Relaxed structures from a DFT study of HfI4 adsorbed on amorphous HfO2 with 6.7 OH per nm²

They can include metastable forms and reference structures, such as a clean host or a free molecule. Learned potentials proposed many of the starting structures, and made any amorphous part.

A slab (H14Hf29I4O63), relaxed in r2SCAN+rVV10 with the first 49 atoms held:
110
Lattice="11.0452 0 0 -0.3012 10.8186 0 0 0 34" pbc="T T F"
H 3.936 6.808 5
O 4.146 7.473 5.655
H 0.503 1.544 6.021
H 2.618 3.776 6.006
O 1.034 0.885 6.479
O 1.971 3.436 6.627
H 6.892 8.544 6.691
O 1.544 9.102 6.869
O 9.528 8.735 7.066
Hf 3.057 7.979 7.209
H 4.377 10.627 7.22
O 2.018 6.307 7.3
O 4.565 9.685 7.311
O 6.901 8.257 7.61
Hf -0.088 9.996 7.559
O 10.165 4.413 7.75
Hf 2.333 1.742 7.914
O 4.261 1.958 7.916
Hf 1.026 4.792 7.981
H 6.879 6.044 7.958
O 9.872 0.572 8.287
O 6.962 5.309 8.578
O 7.571 2.533 8.751
Hf 8.725 8.243 8.782
O 1.72 0.124 8.932
Hf 5.617 9.168 9.042
O 1.548 3.061 9.13
Hf 8.717 4.309 9.109
O 3.958 7.954 9.117
Hf 5.618 2.347 9.356
O 9.403 6.454 9.389
O 10.53 9.066 9.431
O 5.564 0.263 9.567
Hf 8.797 1.012 9.78
O 7.66 9.826 9.836
O 0.983 5.385 9.872
O 5.046 4.194 9.951
O 6.887 7.56 9.973
O 9.74 2.813 10.215
Hf 6.206 5.764 10.69
O 1.466 8.172 10.661
Hf 0.733 10.249 10.7
Hf -0.152 6.857 10.828
Hf 0.517 3.438 10.92
O 7.726 4.499 10.956
O 4.279 2.079 11.061
O 6.846 1.814 11.203
Hf 3.387 7.977 11.179
O 5.192 9.052 11.168
O 9.953 0.17 11.261
O 0.977 1.477 11.333
O 4.178 6.117 11.329
Hf 5.163 0.304 11.646
O 10.3 5.04 11.587
O 2.8 10.182 11.553
Hf 4.017 4.002 11.757
O 9.4 8.112 11.808
Hf 7.384 8.69 11.765
O 2.083 3.868 12.163
O 6.775 6.853 12.478
O 6.696 10.451 12.518
Hf 7.477 3.114 12.602
O 5.768 4.245 12.589
O 0.45 9.911 12.729
O 0.406 6.868 12.903
Hf 10.78 1.064 12.982
O -0.083 3.153 13.217
O 3.027 8.123 13.245
O 8.85 1.725 13.287
O 4.431 0.188 13.536
Hf 10.242 5.152 13.572
O 8.281 4.716 13.727
H 5.77 4.859 13.841
Hf 10.16 8.609 13.767
Hf 2.254 10.105 13.762
O 7.889 8.733 13.903
O 6.52 1.861 14.035
O 3.206 5.221 13.981
O 1.561 1.238 14.056
Hf 7.907 0.142 14.179
Hf 1.844 3.324 14.159
O 3.886 2.898 14.282
Hf 7.457 6.607 14.371
Hf 1.926 6.823 14.372
O 9.611 10.519 14.372
O 9.479 6.839 14.559
O 0.768 5.05 14.806
O 5.854 5.306 14.777
O 0.993 8.628 14.851
Hf 4.912 1.381 15.106
Hf 4.174 4.713 15.722
O 3.114 10.734 15.682
O 6.586 0.057 15.811
H 6.201 8.491 15.797
O 6.373 7.551 15.951
O 3.004 6.479 16.146
O 2.403 3.59 16.236
H 2.7 10.55 16.531
O 5.164 2.935 16.55
H 1.726 4.092 16.705
H 6.437 10.462 16.677
H 3.184 7.05 16.911
H 6.021 3.121 16.96
I 8.379 5.039 17.17
O 5.064 5.547 17.531
Hf 6.477 7.053 18.018
I 8.459 9.07 18.11
H 5.02 4.953 18.293
I 4.35 8.878 18.446
I 6.553 6.182 20.62

A slab (H14Hf29I4O63), relaxed in r2SCAN+rVV10 with the first 49 atoms held:
110
Lattice="11.0452 0 0 -0.3012 10.8186 0 0 0 34" pbc="T T F"
H 3.936 6.808 5
O 4.146 7.473 5.655
H 0.503 1.544 6.021
H 2.618 3.776 6.006
O 1.034 0.885 6.479
O 1.971 3.436 6.627
H 6.892 8.544 6.691
O 1.544 9.102 6.869
O 9.528 8.735 7.066
Hf 3.057 7.979 7.209
H 4.377 10.627 7.22
O 2.018 6.307 7.3
O 4.565 9.685 7.311
O 6.901 8.257 7.61
Hf -0.088 9.996 7.559
O 10.165 4.413 7.75
Hf 2.333 1.742 7.914
O 4.261 1.958 7.916
Hf 1.026 4.792 7.981
H 6.879 6.044 7.958
O 9.872 0.572 8.287
O 6.962 5.309 8.578
O 7.571 2.533 8.751
Hf 8.725 8.243 8.782
O 1.72 0.124 8.932
Hf 5.617 9.168 9.042
O 1.548 3.061 9.13
Hf 8.717 4.309 9.109
O 3.958 7.954 9.117
Hf 5.618 2.347 9.356
O 9.403 6.454 9.389
O 10.53 9.066 9.431
O 5.564 0.263 9.567
Hf 8.797 1.012 9.78
O 7.66 9.826 9.836
O 0.983 5.385 9.872
O 5.046 4.194 9.951
O 6.887 7.56 9.973
O 9.74 2.813 10.215
Hf 6.206 5.764 10.69
O 1.466 8.172 10.661
Hf 0.733 10.249 10.7
Hf -0.152 6.857 10.828
Hf 0.517 3.438 10.92
O 7.726 4.499 10.956
O 4.279 2.079 11.061
O 6.846 1.814 11.203
Hf 3.387 7.977 11.179
O 5.192 9.052 11.168
O 9.953 0.17 11.261
O 0.977 1.477 11.333
O 4.177 6.117 11.329
Hf 5.163 0.304 11.646
O 10.3 5.04 11.587
O 2.8 10.182 11.553
Hf 4.016 4.003 11.756
O 9.4 8.112 11.808
Hf 7.384 8.69 11.765
O 2.083 3.866 12.164
O 6.775 6.852 12.478
O 6.695 10.45 12.518
Hf 7.477 3.114 12.602
O 5.767 4.244 12.59
O 0.45 9.911 12.729
O 0.406 6.867 12.902
Hf 10.781 1.064 12.982
O -0.083 3.153 13.217
O 3.027 8.123 13.245
O 8.85 1.725 13.286
O 4.43 0.191 13.535
Hf 10.241 5.152 13.572
O 8.28 4.716 13.727
H 5.768 4.861 13.842
Hf 10.16 8.608 13.767
Hf 2.254 10.105 13.762
O 7.889 8.733 13.903
O 6.521 1.861 14.037
O 3.206 5.219 13.98
O 1.561 1.237 14.056
Hf 7.908 0.142 14.178
Hf 1.844 3.324 14.161
O 3.885 2.896 14.291
Hf 7.456 6.608 14.372
Hf 1.926 6.821 14.371
O 9.611 10.518 14.372
O 9.478 6.839 14.559
O 0.767 5.05 14.806
O 5.852 5.309 14.777
O 0.993 8.627 14.851
Hf 4.914 1.377 15.108
Hf 4.173 4.709 15.723
O 3.116 10.73 15.682
O 6.589 0.054 15.812
H 6.211 8.497 15.8
O 6.374 7.555 15.952
O 3.003 6.477 16.145
O 2.399 3.591 16.238
H 2.708 10.539 16.532
O 5.166 2.933 16.553
H 1.723 4.096 16.707
H 6.448 10.465 16.679
H 3.182 7.047 16.911
H 6.021 3.116 16.966
I 8.378 5.042 17.171
O 5.064 5.545 17.531
Hf 6.472 7.055 18.018
I 8.453 9.074 18.117
H 5.027 4.948 18.291
I 4.342 8.873 18.45
I 6.549 6.18 20.619

A slab (H14Hf29I4O63), relaxed in r2SCAN+rVV10 with the first 49 atoms held:
110
Lattice="11.0452 0 0 -0.3012 10.8186 0 0 0 34" pbc="T T F"
H 3.936 6.808 5
O 4.146 7.473 5.655
H 0.503 1.544 6.021
H 2.618 3.776 6.006
O 1.034 0.885 6.479
O 1.971 3.436 6.627
H 6.892 8.544 6.691
O 1.544 9.102 6.869
O 9.528 8.735 7.066
Hf 3.057 7.979 7.209
H 4.377 10.627 7.22
O 2.018 6.307 7.3
O 4.565 9.685 7.311
O 6.901 8.257 7.61
Hf -0.088 9.996 7.559
O 10.165 4.413 7.75
Hf 2.333 1.742 7.914
O 4.261 1.958 7.916
Hf 1.026 4.792 7.981
H 6.879 6.044 7.958
O 9.872 0.572 8.287
O 6.962 5.309 8.578
O 7.571 2.533 8.751
Hf 8.725 8.243 8.782
O 1.72 0.124 8.932
Hf 5.617 9.168 9.042
O 1.548 3.061 9.13
Hf 8.717 4.309 9.109
O 3.958 7.954 9.117
Hf 5.618 2.347 9.356
O 9.403 6.454 9.389
O 10.53 9.066 9.431
O 5.564 0.263 9.567
Hf 8.797 1.012 9.78
O 7.66 9.826 9.836
O 0.983 5.385 9.872
O 5.046 4.194 9.951
O 6.887 7.56 9.973
O 9.74 2.813 10.215
Hf 6.206 5.764 10.69
O 1.466 8.172 10.661
Hf 0.733 10.249 10.7
Hf -0.152 6.857 10.828
Hf 0.517 3.438 10.92
O 7.726 4.499 10.956
O 4.279 2.079 11.061
O 6.846 1.814 11.203
Hf 3.387 7.977 11.179
O 5.192 9.052 11.168
O 9.953 0.175 11.255
O 0.983 1.478 11.33
O 4.174 6.115 11.331
O 2.791 10.171 11.55
Hf 5.188 0.309 11.645
O 10.283 5.039 11.573
Hf 4.019 4 11.756
O 9.401 8.107 11.807
Hf 7.382 8.669 11.774
O 2.083 3.873 12.159
O 6.776 6.846 12.497
O 6.702 10.438 12.529
Hf 7.462 3.124 12.616
O 5.76 4.263 12.608
O 0.444 9.9 12.723
O 0.406 6.859 12.894
Hf 10.766 1.065 12.967
O 10.951 3.154 13.194
O 3.022 8.107 13.25
O 8.836 1.733 13.306
O 4.413 0.153 13.518
Hf 10.21 5.148 13.551
Hf 2.24 10.086 13.744
O 8.265 4.699 13.813
Hf 10.149 8.608 13.769
H 5.753 4.907 13.883
O 7.908 8.732 13.903
O 6.483 1.851 13.989
O 3.173 5.207 13.997
O 1.552 1.232 14.056
Hf 1.815 3.314 14.146
Hf 7.906 0.134 14.194
O 3.87 2.906 14.284
O 9.616 10.529 14.321
Hf 1.9 6.817 14.361
Hf 7.441 6.659 14.458
O 9.484 6.827 14.551
O 0.722 5.044 14.808
O 5.814 5.34 14.823
O 0.987 8.615 14.854
Hf 4.895 1.346 15.073
Hf 4.133 4.65 15.705
H 5.571 8.39 15.721
O 3.124 10.664 15.679
O 6.543 0.111 15.786
O 6.257 7.748 15.93
O 3.028 6.478 16.132
O 2.329 3.576 16.223
O 5.062 2.852 16.528
H 2.638 10.582 16.505
O 7.887 6.114 16.591
H 6.254 10.427 16.619
H 1.657 4.102 16.671
H 8.741 5.734 16.817
H 3.079 6.932 16.98
H 5.545 2.924 17.356
I 9.058 9.385 17.39
Hf 7.056 7.478 17.864
I 4.969 5.413 18.509
I 5.157 9.404 18.733
I 8.35 6.554 20.112

A slab (H14Hf29I4O63), relaxed in r2SCAN+rVV10 with the first 49 atoms held:
110
Lattice="11.0452 0 0 -0.3012 10.8186 0 0 0 34" pbc="T T F"
H 3.936 6.808 5
O 4.146 7.473 5.655
H 0.503 1.544 6.021
H 2.618 3.776 6.006
O 1.034 0.885 6.479
O 1.971 3.436 6.627
H 6.892 8.544 6.691
O 1.544 9.102 6.869
O 9.528 8.735 7.066
Hf 3.057 7.979 7.209
H 4.377 10.627 7.22
O 2.018 6.307 7.3
O 4.565 9.685 7.311
O 6.901 8.257 7.61
Hf -0.088 9.996 7.559
O 10.165 4.413 7.75
Hf 2.333 1.742 7.914
O 4.261 1.958 7.916
Hf 1.026 4.792 7.981
H 6.879 6.044 7.958
O 9.872 0.572 8.287
O 6.962 5.309 8.578
O 7.571 2.533 8.751
Hf 8.725 8.243 8.782
O 1.72 0.124 8.932
Hf 5.617 9.168 9.042
O 1.548 3.061 9.13
Hf 8.717 4.309 9.109
O 3.958 7.954 9.117
Hf 5.618 2.347 9.356
O 9.403 6.454 9.389
O 10.53 9.066 9.431
O 5.564 0.263 9.567
Hf 8.797 1.012 9.78
O 7.66 9.826 9.836
O 0.983 5.385 9.872
O 5.046 4.194 9.951
O 6.887 7.56 9.973
O 9.74 2.813 10.215
Hf 6.206 5.764 10.69
O 1.466 8.172 10.661
Hf 0.733 10.249 10.7
Hf -0.152 6.857 10.828
Hf 0.517 3.438 10.92
O 7.726 4.499 10.956
O 4.279 2.079 11.061
O 6.846 1.814 11.203
Hf 3.387 7.977 11.179
O 5.192 9.052 11.168
O 9.955 0.154 11.254
O 0.968 1.47 11.332
O 4.176 6.11 11.328
O 10.298 5.029 11.604
O 2.809 10.163 11.557
Hf 5.18 0.309 11.651
Hf 4.003 4.015 11.727
Hf 7.388 8.707 11.748
O 9.413 8.09 11.774
O 2.093 3.777 12.188
O 6.767 6.875 12.473
O 6.692 10.46 12.513
Hf 7.459 3.119 12.62
O 5.712 4.202 12.656
O 0.451 9.889 12.716
O 0.408 6.849 12.902
Hf 10.775 1.059 12.986
O 8.846 1.73 13.229
O 3.023 8.079 13.234
O -0.088 3.146 13.257
O 4.388 0.244 13.533
Hf 10.193 5.135 13.592
Hf 10.162 8.59 13.732
Hf 2.246 10.071 13.725
O 8.238 4.687 13.815
O 7.965 8.769 13.819
H 5.721 5.036 13.876
O 3.182 5.106 13.985
O 1.557 1.206 14.07
O 6.541 1.835 14.109
Hf 7.932 0.143 14.187
Hf 1.817 3.296 14.213
Hf 1.921 6.789 14.366
Hf 7.413 6.755 14.41
O 9.649 10.51 14.368
O 3.84 2.771 14.612
O 9.462 6.844 14.576
O 0.737 5.06 14.819
O 5.766 5.514 14.785
O 0.991 8.566 14.852
Hf 4.937 1.146 15.224
H 6.531 3.068 15.391
O 6.135 10.493 15.54
O 3.092 10.481 15.643
Hf 4.186 4.564 15.684
O 6.49 7.925 15.8
H 6.136 9.51 15.756
O 5.875 3.15 16.121
O 3.103 6.43 16.136
O 2.325 3.665 16.305
H 2.567 10.436 16.445
H 6.103 7.488 16.563
H 1.671 4.229 16.733
H 3.196 7.009 16.895
I 8.716 1.692 17.231
I 8.304 5.594 17.513
O 4.936 4.713 17.743
Hf 6.601 3.44 18.06
I 4.696 1.192 18.301
H 4.528 5.127 18.508
I 6.635 3.658 20.779

A slab (H14Hf28O63), relaxed in r2SCAN+rVV10 with the first 49 atoms held:
105
Lattice="11.0452 0 0 -0.3012 10.8186 0 0 0 30" pbc="T T F"
H 3.936 6.808 5
O 4.146 7.473 5.655
H 0.503 1.544 6.021
H 2.618 3.776 6.006
O 1.034 0.885 6.479
O 1.971 3.436 6.627
H 6.892 8.544 6.691
O 1.544 9.102 6.869
O 9.528 8.735 7.066
Hf 3.057 7.979 7.209
H 4.377 10.627 7.22
O 2.018 6.307 7.3
O 4.565 9.685 7.311
O 6.901 8.257 7.61
Hf -0.088 9.996 7.559
O 10.165 4.413 7.75
Hf 2.333 1.742 7.914
O 4.261 1.958 7.916
Hf 1.026 4.792 7.981
H 6.879 6.044 7.958
O 9.872 0.572 8.287
O 6.962 5.309 8.578
O 7.571 2.533 8.751
Hf 8.725 8.243 8.782
O 1.72 0.124 8.932
Hf 5.617 9.168 9.042
O 1.548 3.061 9.13
Hf 8.717 4.309 9.109
O 3.958 7.954 9.117
Hf 5.618 2.347 9.356
O 9.403 6.454 9.389
O 10.53 9.066 9.431
O 5.564 0.263 9.567
Hf 8.797 1.012 9.78
O 7.66 9.826 9.836
O 0.983 5.385 9.872
O 5.046 4.194 9.951
O 6.887 7.56 9.973
O 9.74 2.813 10.215
Hf 6.206 5.764 10.69
O 1.466 8.172 10.661
Hf 0.733 10.249 10.7
Hf -0.152 6.857 10.828
Hf 0.517 3.438 10.92
O 7.726 4.499 10.956
O 4.279 2.079 11.061
O 6.846 1.814 11.203
Hf 3.387 7.977 11.179
O 5.192 9.052 11.168
O 9.97 0.179 11.26
O 1 1.492 11.354
O 4.181 6.128 11.352
Hf 5.159 0.301 11.634
O 10.287 5.045 11.603
O 2.786 10.191 11.561
Hf 7.382 8.687 11.75
Hf 4.043 3.952 11.822
O 9.412 8.106 11.803
O 2.07 4.017 12.138
O 6.763 6.888 12.47
O 6.708 10.464 12.477
Hf 7.481 3.158 12.586
O 5.81 4.329 12.619
O 0.446 9.917 12.731
O 0.402 6.867 12.921
Hf 10.779 1.069 12.993
O -0.054 3.159 13.199
O 3.003 8.113 13.245
O 8.853 1.752 13.284
O 4.481 0.058 13.541
Hf 10.256 5.152 13.591
Hf 10.157 8.621 13.75
O 3.861 2.777 13.771
O 8.308 4.707 13.845
Hf 2.252 10.089 13.757
O 7.925 8.762 13.866
O 6.524 1.899 14.019
H 5.748 4.98 13.952
Hf 7.875 0.164 14.138
O 1.543 1.231 14.089
Hf 1.878 3.338 14.086
O 3.206 5.218 14.134
Hf 7.49 6.689 14.393
Hf 1.917 6.823 14.378
O 9.599 10.533 14.393
O 9.516 6.851 14.622
O 0.775 5.009 14.843
Hf 4.814 1.476 14.944
O 5.853 5.441 14.867
O 0.985 8.646 14.86
O 6.48 0.05 15.706
O 3.091 10.809 15.698
Hf 4.203 4.896 15.919
O 2.717 3.322 16.094
H 5.946 10.008 16.077
O 2.998 6.677 16.164
O 6.973 7.406 16.184
O 5.322 3.066 16.316
H 6.272 3.226 16.283
H 2.738 0.141 16.386
H 7.574 7.961 16.686
H 2.165 3.385 16.879
H 3.037 7.088 17.03
O 4.374 5.378 17.843
H 4.956 4.878 18.419
